Relaxed structures: AlAs/ZnSe on GaAs0.5P0.5(110)

Each layer is strained to the substrate's lattice, and an alloy is one quasirandom cell.

Bulk ZnSe, strained in its (110) plane (ZnSe), relaxed in r2SCAN+rVV10:
{"group": "Imm2", "cell": {"a": 3.919, "b": 4.055, "c": 5.543}, "sites": [["Se", "2a", 0, 0, 0.2465], ["Zn", "2b", 0, 0.5, 0.0035]]}

A superlattice of the two layers (8 Al, 8 As, 8 Se and 8 Zn atoms), relaxed in r2SCAN:
32
Lattice="3.9195 0 0 0 5.543 0 0 0 32.4677" pbc="T T T"
As 1.96 4.195 1.021
Al 0 0.04 1.057
As 0 1.452 3.043
Al 1.96 2.872 3.057
Al 0 0.094 5.074
As 1.96 4.22 5.089
As 0 1.449 7.104
Al 1.96 2.866 7.116
Al 0 0.095 9.133
As 1.96 4.22 9.145
As 0 1.448 11.16
Al 1.96 2.865 11.174
Al 0 0.1 13.192
As 1.96 4.223 13.206
As 0 1.423 15.228
Al 1.96 2.811 15.192
Zn 0 0.029 17.173
Se 1.96 4.096 17.26
Se 0 1.276 19.282
Zn 1.96 2.69 19.278
Se 1.96 4.054 21.301
Zn 0 5.477 21.313
Se 0 1.284 23.344
Zn 1.96 2.71 23.336
Se 1.96 4.055 25.37
Zn 0 5.481 25.377
Se 0 1.282 27.413
Zn 1.96 2.706 27.401
Se 1.96 4.047 29.434
Zn 0 5.462 29.437
Se 0 1.325 31.455
Zn 1.96 2.801 31.544
